Relaxed point defects in GaBe2Si2N5 (C2221)

Each is one defect in a periodic cell, named by the atoms that it adds and removes. Nearby atoms may have rearranged, and its site needn't be the most stable one. Unless it was free, the lattice is the bulk crystal's, which may come from another functional.

One interstitial Na atom (Be20Ga10N50NaSi20, charge +1), loosely relaxed in r2SCAN:
101
Lattice="0 -4.1443 -8.2749 0 -8.2887 4.1374 -10.3885 2.0722 -4.1374" pbc="T T T"
Si -9.408 -4.135 -10.327
N -8.261 -5.146 -9.399
N -6.424 -3.071 -9.305
Be -7.424 -8.438 -8.26
Na -9.779 -6.221 -8.268
Be -7.514 -6.216 -8.275
Ga -5.108 -6.24 -8.26
Si -3.028 -4.178 -8.269
Be -7.423 -4.003 -8.276
Be -9.427 -2.066 -8.259
N -2.02 -5.187 -7.254
N -6.42 -9.371 -7.225
N -3.985 -7.289 -7.213
N -6.5 -5.285 -7.243
N -4.007 -3.16 -7.249
N -8.428 -3.1 -7.186
N -6.434 -1.071 -7.219
N -8.255 -7.298 -7.141
Si -7.419 -10.365 -6.199
Si -9.406 -8.306 -6.215
Ga -5.221 -8.305 -6.177
Be -1.056 -8.344 -6.24
Be -2.988 -6.221 -6.177
Ga -5.239 -4.155 -6.212
Be -1.019 -4.148 -6.202
Si -7.423 -2.066 -6.194
Be -2.992 -2.076 -6.219
Si -9.421 -0.005 -6.204
Si -9.453 -4.089 -6.135
Si -7.405 -6.246 -6.031
N -0.216 -9.582 -5.4
N -2.069 -11.476 -5.154
N -8.415 -9.336 -5.197
N -3.978 -9.306 -5.152
N -8.429 -5.178 -5.168
N -4.007 -5.153 -5.167
N -6.449 -3.113 -5.191
N -2.019 -3.113 -5.151
N -8.422 -1.037 -5.197
N -3.978 -1.025 -5.19
N -6.396 -7.25 -5.09
N -1.99 -7.246 -5.109
N -0.011 -5.223 -5.137
Si -1.06 -10.431 -4.197
Ga -5.189 -2.075 -4.192
Be -7.423 0.017 -4.169
Ga -5.185 -10.351 -4.126
Be -7.419 -8.315 -4.1
Si -2.988 -8.291 -4.129
Be -9.445 -6.246 -4.147
Ga -5.166 -6.206 -4.088
Si -1.064 -6.153 -4.069
Be -7.425 -4.151 -4.137
Si -3.041 -4.111 -4.14
Be -9.444 -2.054 -4.122
Si -1.021 -2.078 -4.148
N -1.989 -9.342 -3.157
N -6.414 -1.046 -3.178
N -0.009 -11.363 -3.128
N -8.42 -7.262 -3.074
N -3.968 -7.277 -3.094
N -6.446 -5.187 -3.087
N -2.078 -5.107 -3.116
N -8.43 -3.124 -3.1
N -4.029 -3.108 -3.108
N -0.029 -3.072 -3.102
N -2.027 -1.054 -3.143
N -8.414 1.04 -3.066
N -0.222 -7.003 -2.865
Si -7.412 -2.057 -2.234
Ga -5.217 -8.289 -2.072
Si -7.422 -6.231 -2.079
Be -3.022 -6.203 -2.055
Si -9.451 -4.213 -2.131
Ga -5.244 -4.135 -2.068
Be -3.011 -2.077 -2.076
Ga -5.242 -0.009 -2.074
Be -1.058 -8.243 -2.025
Be -1.041 -4.121 -2.046
N -0.016 -9.373 -1.059
N -6.437 -7.228 -1.054
N -8.425 -5.201 -1.081
N -2.065 -7.249 -0.973
N -0.032 -5.15 -0.954
N -4.031 -5.135 -1.023
N -2.032 -3.102 -0.985
N -6.504 -3.017 -1.023
N -0.028 -1.085 -1.028
N -4.011 -1.032 -1.035
Si -3.027 -8.3 0.007
Be -9.427 -6.234 -0.007
Ga -5.197 -6.238 -0.002
Si -1.043 -6.224 0.006
Si -3.022 -4.153 0
Si -1.021 -2.078 0.019
N -4.013 -7.296 1.034
N -0.03 -7.294 0.964
N -2.064 -5.193 0.985
N -0.015 -3.071 1.067
Be -1.038 -8.322 2.051
Be -3.026 -6.241 2.067

One interstitial Na atom (Be20Ga10N50NaSi20, charge -1), loosely relaxed in r2SCAN:
101
Lattice="0 -4.1443 -8.2749 0 -8.2887 4.1374 -10.3885 2.0722 -4.1374" pbc="T T T"
Si -9.425 -4.095 -10.34
N -8.317 -5.057 -9.408
N -6.433 -3.049 -9.318
Ga -5 -6.488 -8.494
Be -7.503 -8.391 -8.293
Na -9.769 -6.222 -8.278
Be -7.546 -6.192 -8.268
Si -3.037 -4.159 -8.267
Be -7.434 -4.003 -8.304
Be -9.431 -2.055 -8.267
N -6.487 -5.316 -7.273
N -2.015 -5.17 -7.262
N -6.428 -9.338 -7.238
N -8.432 -3.086 -7.196
N -4.004 -3.139 -7.236
N -6.439 -1.063 -7.223
N -8.3 -7.279 -7.079
N -3.922 -7.283 -7.111
Be -1.062 -8.34 -6.256
Ga -5.24 -4.214 -6.269
Si -7.421 -10.343 -6.217
Si -9.41 -8.292 -6.198
Ga -5.221 -8.263 -6.169
Be -2.989 -6.228 -6.166
Be -1.02 -4.131 -6.216
Si -7.424 -2.066 -6.199
Be -3.001 -2.07 -6.217
Si -9.419 0.011 -6.213
Si -9.443 -4.081 -6.136
Si -7.391 -6.227 -6.04
N -0.218 -9.573 -5.411
N -2.06 -11.46 -5.152
N -8.417 -9.331 -5.193
N -3.982 -9.314 -5.156
N -8.422 -5.16 -5.158
N -3.997 -5.161 -5.181
N -0.03 -5.192 -5.15
N -6.442 -3.122 -5.223
N -1.998 -3.103 -5.179
N -8.428 -1.029 -5.209
N -3.992 -1.014 -5.191
N -6.394 -7.219 -5.062
N -1.964 -7.249 -5.1
Si -1.056 -10.42 -4.201
Si -3.029 -4.112 -4.182
Be -9.477 -2.051 -4.152
Ga -5.207 -2.097 -4.193
Si -1.028 -2.069 -4.152
Be -7.429 0.011 -4.166
Ga -5.187 -10.351 -4.128
Be -7.413 -8.289 -4.097
Si -2.99 -8.29 -4.145
Be -9.442 -6.229 -4.146
Si -1.055 -6.145 -4.075
Be -7.412 -4.124 -4.121
Ga -5.167 -6.145 -4.044
N -1.984 -9.33 -3.162
N -8.502 -3.103 -3.174
N -3.977 -3.098 -3.199
N -6.445 -1.081 -3.153
N -0.008 -11.347 -3.13
N -3.967 -7.286 -3.113
N -8.41 -7.241 -3.074
N -2.071 -5.105 -3.138
N -0.029 -3.058 -3.109
N -2.026 -1.045 -3.149
N -8.426 1.067 -3.089
N -6.403 -5.112 -3.015
N -0.208 -6.998 -2.871
Si -7.52 -2.068 -2.215
Ga -5.22 -8.276 -2.075
Si -7.405 -6.191 -2.074
Be -3.009 -6.248 -2.06
Si -9.453 -4.202 -2.146
Be -1.059 -4.116 -2.055
Be -3.043 -2.075 -2.084
Ga -5.262 -0.027 -2.064
Be -1.048 -8.241 -2.024
Ga -5.091 -3.997 -1.903
N -8.476 -5.232 -1.089
N -0.019 -9.365 -1.046
N -2.043 -7.281 -0.98
N -6.451 -7.232 -1.049
N -3.945 -5.296 -1.042
N -0.058 -5.147 -0.983
N -6.908 -3.06 -1.01
N -2.041 -3.102 -0.999
N -0.041 -1.083 -1.04
N -3.994 -0.962 -1.036
Si -3.038 -8.3 0.007
Be -9.439 -6.225 -0.028
Ga -5.202 -6.233 -0.008
Si -1.057 -6.219 -0.005
Si -3.079 -4.15 -0.024
Si -1.043 -2.075 0.002
N -4.026 -7.305 1.038
N -0.041 -7.285 0.957
N -2.064 -5.188 0.975
N -0.027 -3.047 1.051
Be -1.046 -8.314 2.043
Be -3.033 -6.236 2.057

One interstitial Na atom (Be20Ga10N50NaSi20, atomic moments summing to 0.5 μB), loosely relaxed in r2SCAN:
101
Lattice="0 -4.1443 -8.2749 0 -8.2887 4.1374 -10.3885 2.0722 -4.1374" pbc="T T T"
Si -9.384 -4.128 -10.351
N -8.393 -5.158 -9.357
N -10.382 -3.14 -9.309
N -6.415 -3.046 -9.326
Be -7.413 -8.254 -8.301
Be -9.417 -6.185 -8.327
Ga -5.195 -6.194 -8.273
Si -2.956 -4.169 -8.278
Be -7.399 -4.102 -8.289
Be -9.382 -2.056 -8.272
Ga -5.115 -2.138 -8.261
N -6.431 -9.325 -7.251
N -3.967 -7.257 -7.258
N -8.428 -7.203 -7.341
N -1.957 -5.189 -7.277
N -6.434 -5.145 -7.275
N -3.894 -3.178 -7.233
N -8.382 -3.08 -7.2
N -10.373 -0.998 -7.243
N -6.06 -1.432 -6.847
Si -9.412 -8.206 -6.263
Si -7.476 -6.168 -6.278
Si -7.407 -10.334 -6.215
Ga -5.209 -8.27 -6.232
Be -1.006 -8.276 -6.207
Be -2.968 -6.208 -6.222
Si -9.407 -4.107 -6.217
Ga -5.212 -4.118 -6.214
Be -0.974 -4.138 -6.203
Be -2.932 -2.112 -6.183
Si -9.377 -0.016 -6.204
Si -7.349 -2.176 -6.096
N -8.437 -9.31 -5.25
N -6.415 -7.117 -5.303
N -3.99 -9.289 -5.167
N -0.034 -9.339 -5.185
N -8.435 -5.138 -5.219
N -3.922 -5.126 -5.193
N -8.371 -1.052 -5.199
N -10.361 0.993 -5.161
N -1.987 -11.4 -5.148
N -2.007 -7.245 -5.138
N -1.958 -3.13 -5.123
N -6.433 -3.228 -5.026
N -3.822 -1.108 -5.018
Be -7.982 -7.813 -4.666
Be -9.452 -6.162 -4.191
Ga -5.129 -6.113 -4.196
Si -1.017 -10.343 -4.147
Si -3.007 -8.279 -4.138
Si -1 -6.209 -4.143
Be -7.421 -4.193 -4.092
Si -2.961 -4.141 -4.126
Be -9.393 -2.07 -4.13
Ga -5.178 -2.135 -4.09
Si -0.989 -2.067 -4.13
Be -7.394 -0.006 -4.139
Na -6.449 -7.928 -3.419
N -0.018 -11.335 -3.12
N -2.012 -9.307 -3.138
N -4.024 -7.293 -3.097
N -8.448 -7.199 -3.082
N -0.009 -7.196 -3.109
N -6.424 -5.253 -3.07
N -1.989 -5.183 -3.123
N -3.942 -3.16 -3.076
N -8.407 -3.101 -3.055
N -6.408 -1.055 -3.098
N -10.378 -0.999 -3.101
N -1.936 -1.034 -3.069
N -8.393 1.055 -3.08
Be -1.026 -8.266 -2.071
Be -2.992 -6.209 -2.053
Ga -5.205 -4.158 -2.054
Si -9.414 -4.119 -2.064
Be -0.993 -4.139 -2.063
Si -7.403 -2.063 -2.069
Ga -5.204 0.005 -2.062
Si -7.438 -6.178 -2.014
Be -2.97 -2.081 -2.044
Ga -4.996 -8.387 -1.826
N -0.074 -9.336 -1.057
N -6.409 -7.257 -1.063
N -6.412 -3.078 -1.056
N -1.997 -7.244 -0.983
N -8.425 -5.162 -1.048
N -3.969 -5.163 -1.016
N -0.014 -5.193 -1.033
N -1.98 -3.114 -0.999
N -3.96 -1.017 -1.03
Be -9.406 -6.208 0.012
Ga -5.187 -6.213 0.01
Si -1.005 -6.19 0.003
Si -2.991 -4.133 0
Si -0.976 -2.08 -0.001
Si -2.919 -8.291 0.082
N -3.963 -7.272 1.039
N -0.011 -7.19 1.034
N -2.002 -5.159 1.009
Be -0.963 -8.29 2.088
Be -2.989 -6.206 2.073
